Relaxed structures: GaAs/Al0.6875Ga0.3125As on In0.0625Al0.9375As(001)

Each layer is strained to the substrate's lattice, and an alloy is one quasirandom cell.

A superlattice of the two layers (Al18As48Ga30), relaxed in r2SCAN:
96
Lattice="8.0497 0 0 0 8.0497 0 0 0 33.7329" pbc="T T T"
Ga 0 0.001 0.698
Ga 4.025 0.001 0.697
Ga 0 4.025 0.697
Ga 4.025 4.025 0.698
As 2.013 0 2.103
As 6.037 0 2.103
As 2.012 4.025 2.103
As 6.037 4.025 2.103
Ga 2.012 2.013 3.507
Ga 6.037 2.013 3.507
Ga 2.012 6.038 3.507
Ga 6.037 6.038 3.507
As 0 2.013 4.911
As 4.025 2.013 4.911
As 0 6.037 4.911
As 4.025 6.037 4.911
Ga 0 0 6.316
Ga 4.025 0 6.316
Ga 0 4.025 6.316
Ga 4.025 4.025 6.316
As 2.012 0 7.72
As 6.037 0 7.72
As 2.012 4.025 7.719
As 6.037 4.025 7.719
Ga 2.012 2.013 9.123
Ga 6.037 2.013 9.123
Ga 2.012 6.037 9.123
Ga 6.037 6.037 9.123
As 0 2.013 10.527
As 4.025 2.012 10.526
As 0 6.037 10.527
As 4.025 6.037 10.526
Ga 0 0 11.93
Ga 4.025 0 11.93
Ga 0 4.025 11.931
Ga 4.025 4.025 11.93
As 2.012 0 13.331
As 6.037 0 13.331
As 2.014 4.025 13.333
As 6.036 4.025 13.333
Ga 2.012 2.011 14.736
Ga 6.037 2.011 14.736
Ga 2.012 6.039 14.736
Ga 6.037 6.039 14.736
As 0 2.012 16.144
As 4.025 2.015 16.142
As 0 6.037 16.145
As 4.025 6.035 16.143
Al 0 0 17.543
Ga 4.025 0 17.543
Al 0 4.024 17.545
Al 4.025 4.024 17.55
As 2.011 0 18.955
As 6.039 0 18.955
As 2.011 4.025 18.952
As 6.038 4.024 18.952
Al 2.014 2.014 20.359
Al 6.036 2.014 20.36
Al 2.014 6.035 20.359
Al 6.036 6.035 20.358
As 0 2.011 21.766
As 4.025 2.01 21.766
As 4.026 6.039 21.764
As 8.048 6.039 21.764
Al 0.002 4.027 23.169
Ga 4.025 4.026 23.177
Al 0.001 8.048 23.174
Al 4.024 8.047 23.177
As 2.012 0.001 24.577
As 6.038 0 24.576
As 2.011 4.022 24.581
As 6.04 4.025 24.58
Al 2.013 2.009 25.987
Ga 6.036 2.011 25.99
Ga 2.014 6.038 25.988
Ga 6.036 6.039 25.989
As 0.003 2.014 27.395
As 4.022 2.015 27.396
As 0 6.036 27.399
As 4.025 6.035 27.399
Ga 4.026 0 28.802
Al 8.048 0.002 28.798
Al 4.027 4.023 28.806
Al 8.048 4.024 28.801
As 2.009 0 30.211
As 6.04 -0.001 30.212
As 2.012 4.025 30.209
As 6.038 4.026 30.211
Al 2.014 2.013 31.616
Al 6.036 2.013 31.616
Al 2.014 6.037 31.616
Al 6.036 6.037 31.618
As 0 2.012 33.018
As 4.025 2.013 33.019
As 0 6.039 33.019
As 4.024 6.038 33.02
